Relaxed structures from a DFT study of the aqueous equilibrium C6H9NO6 ⇌ C6H8NO6⁻ + H⁺; ligand, in any protonation state: nitrilotriacetate

They can include metastable forms and fragments. Learned potentials proposed many of the starting structures.

A dissolved species with 12 outer waters (6 C, 32 H, 1 N and 18 O atoms, charge -1, singlet), relaxed in B3LYP-D4 in a continuum of water:
57
pbc="F F F"
N -0.591 2.262 -0.126
C -1.88 2.835 0.164
C -2.956 1.88 0.682
O -4.146 2.061 0.44
O -2.592 0.868 1.438
C 0.519 2.456 0.775
C 0.803 1.275 1.709
O 1.825 1.296 2.424
O -0.045 0.312 1.699
C -0.342 1.796 -1.463
C -0.525 0.307 -1.736
O -0.599 -0.124 -2.884
O -0.569 -0.536 -0.725
H -2.305 3.33 -0.724
H -1.78 3.608 0.946
H 0.343 3.332 1.422
H 1.445 2.659 0.215
H 0.7 2.007 -1.759
H -0.984 2.318 -2.191
H -1.596 0.76 1.53
H -0.402 -0.118 0.177
O 3.148 -0.913 -1.532
H 2.5 -1.343 -2.134
H 3.068 -1.404 -0.678
O -5.35 -0.488 0.544
H -5.035 0.443 0.539
H -6.028 -0.527 -0.148
O 2.566 -1.255 3.23
H 2.356 -0.321 2.991
H 1.689 -1.615 3.474
O -0.235 -1.785 3.396
H -0.18 -0.973 2.829
H -0.691 -1.505 4.204
O 2.839 -2.461 0.724
H 2.743 -2.027 1.604
H 1.939 -2.786 0.486
O 4.135 2.372 1.202
H 3.946 2.171 0.258
H 3.336 2.055 1.674
O 3.525 1.763 -1.469
H 3.362 0.785 -1.506
H 4.283 1.912 -2.053
O 0.359 -3.257 -0.236
H 0.072 -2.39 -0.574
H -0.305 -3.458 0.469
O 1.278 -2.215 -3.195
H 0.518 -1.599 -3.143
H 1.014 -2.97 -2.645
O -3.131 -2.055 -0.091
H -2.436 -1.445 -0.389
H -3.903 -1.484 0.134
O -1.6 -3.532 1.702
H -2.232 -2.987 1.179
H -1.197 -2.914 2.355
O -0.249 1.605 -5.073
H -0.055 1.026 -5.825
H -0.372 0.995 -4.314

A dissolved species with 12 outer waters (6 C, 32 H, 1 N and 18 O atoms, charge -1, singlet), relaxed in B3LYP-D4 in a continuum of water:
57
pbc="F F F"
N 0.799 -0.773 1.043
C 0.624 -1.748 -0.079
C -0.477 -1.294 -1.042
O -0.899 -2.157 -1.852
O -0.86 -0.098 -0.973
C -0.316 -0.864 2.031
C -0.616 0.496 2.625
O -1.652 0.479 3.423
O 0.042 1.487 2.344
C 2.151 -0.869 1.677
C 3.219 -0.167 0.829
O 4.409 -0.424 1.133
O 2.832 0.618 -0.076
H 1.567 -1.805 -0.637
H 0.408 -2.735 0.347
H -0.054 -1.589 2.813
H -1.222 -1.222 1.528
H 2.111 -0.372 2.655
H 2.391 -1.928 1.83
H 0.752 0.169 0.616
H -2.005 1.439 3.619
O -2.998 3.232 1.059
H -2.076 3.472 0.803
H -3.156 2.36 0.623
O 2.899 -0.508 -2.69
H 3.863 -0.466 -2.88
H 2.823 -0.115 -1.798
O -3.325 0.74 -0.092
H -3.92 0.576 -0.865
H -2.442 0.43 -0.397
O -4.805 0.146 -2.332
H -4.14 -0.431 -2.788
H -5.547 -0.443 -2.125
O -0.297 3.75 0.636
H -0.116 3.166 1.394
H 0.074 3.238 -0.125
O 0.776 2.128 -1.324
H 0.137 1.384 -1.307
H 1.558 1.737 -0.884
O -2.634 2.801 3.683
H -3.493 2.772 4.133
H -2.837 2.993 2.72
O -2.857 -1.326 -3.563
H -3.169 -2.129 -4.005
H -2.149 -1.632 -2.938
O 0.05 -4.736 -1.964
H -0.292 -3.813 -1.891
H -0.622 -5.281 -1.529
O -4.017 -0.758 2.127
H -3.303 -0.502 2.735
H -3.805 -0.251 1.308
O 5.676 -0.359 -3.062
H 5.948 -0.033 -2.166
H 5.921 0.354 -3.671
O 6.311 0.515 -0.548
H 7.145 0.154 -0.212
H 5.613 0.188 0.083

A dissolved species with 12 outer waters (6 C, 32 H, 1 N and 18 O atoms, charge -1, singlet), relaxed in B3LYP-D4 in a continuum of water:
57
pbc="F F F"
N 0.505 -0.133 1.761
C 0.388 -1.548 1.287
C -0.947 -1.805 0.59
O -1.131 -2.974 0.165
O -1.745 -0.839 0.477
C -0.421 0.176 2.898
C -1.306 1.347 2.516
O -2.382 1.443 3.255
O -1.008 2.105 1.605
C 1.927 0.256 2.014
C 2.657 0.501 0.689
O 3.91 0.532 0.729
O 1.944 0.685 -0.333
H 1.197 -1.742 0.574
H 0.516 -2.215 2.15
H 0.165 0.438 3.79
H -1.029 -0.701 3.139
H 1.929 1.197 2.58
H 2.413 -0.521 2.615
H 0.205 0.469 0.971
H -3.019 2.168 2.886
O 1.421 -1.15 -2.341
H 0.5 -0.976 -2.669
H 1.548 -0.546 -1.577
O -1.131 -0.731 -3.221
H -1.65 -1.503 -2.894
H -1.418 0.017 -2.647
O -2.562 -2.887 -2.172
H -2.105 -2.982 -1.3
H -2.369 -3.709 -2.647
O 5.194 0.786 -1.756
H 4.702 0.703 -0.909
H 4.566 0.488 -2.451
O 3.462 -0.086 -3.817
H 3.113 0.681 -4.295
H 2.677 -0.476 -3.355
O -1.807 1.24 -1.37
H -1.021 1.837 -1.343
H -1.66 0.585 -0.654
O 0.479 2.79 -1.291
H 1.075 2.091 -0.937
H 0.821 2.984 -2.177
O -4.443 -0.874 0.209
H -4.697 -1.34 -0.601
H -3.458 -0.973 0.259
O -4.265 1.885 -0.196
H -4.46 0.932 -0.034
H -3.388 1.848 -0.642
O 5.354 0.061 3.022
H 5.204 0.826 3.597
H 4.811 0.244 2.218
O -4.079 3.054 2.22
H -3.757 3.96 2.096
H -4.155 2.668 1.3
O 1.106 -3.777 -1.413
H 1.28 -2.871 -1.756
H 0.345 -3.642 -0.813

A dissolved species with 12 outer waters (6 C, 32 H, 1 N and 18 O atoms, charge -1, singlet), relaxed in B3LYP-D4 in a continuum of water:
57
pbc="F F F"
N 0.074 -1.687 0.869
C -0.5 -2.55 -0.213
C -1.52 -1.75 -1.031
O -1.966 -2.306 -2.072
O -1.813 -0.606 -0.615
C -0.797 -1.624 2.08
C -0.742 -0.235 2.687
O -1.556 -0.086 3.694
O -0.011 0.639 2.236
C 1.502 -2.002 1.181
C 2.43 -1.425 0.106
O 3.661 -1.657 0.263
O 1.914 -0.765 -0.824
H 0.313 -2.877 -0.87
H -0.961 -3.438 0.24
H -0.476 -2.383 2.807
H -1.833 -1.839 1.794
H 1.758 -1.547 2.146
H 1.617 -3.091 1.268
H 0.079 -0.731 0.471
H -1.59 0.901 4.019
O 5.362 -0.047 -1.13
H 4.732 -0.659 -0.667
H 5.507 -0.451 -1.999
O 4.661 -3.122 2.352
H 4.736 -2.507 3.097
H 4.277 -2.58 1.619
O -2.379 1.953 -1.267
H -2.297 0.986 -1.092
H -1.894 2.074 -2.119
O -0.286 2.729 0.375
H -1.065 2.478 -0.181
H -0.169 1.973 0.983
O 4.155 2.478 -1.436
H 3.193 2.3 -1.519
H 4.562 1.589 -1.335
O 1.415 1.807 -1.655
H 1.578 0.882 -1.365
H 0.895 2.204 -0.918
O -1.04 -4.737 -2.937
H -1.385 -3.871 -2.607
H -1.83 -5.235 -3.192
O -1.658 -0.635 -4.258
H -1.853 -1.22 -3.488
H -2.516 -0.494 -4.687
O -2.066 3.872 2.262
H -2.869 3.637 1.74
H -1.335 3.614 1.659
O -0.738 1.892 -3.476
H -0.996 0.98 -3.747
H 0.067 1.789 -2.918
O -1.706 2.344 4.444
H -1.881 2.916 3.642
H -2.46 2.486 5.038
O -4.116 3.083 0.556
H -4.631 3.806 0.168
H -3.556 2.742 -0.181
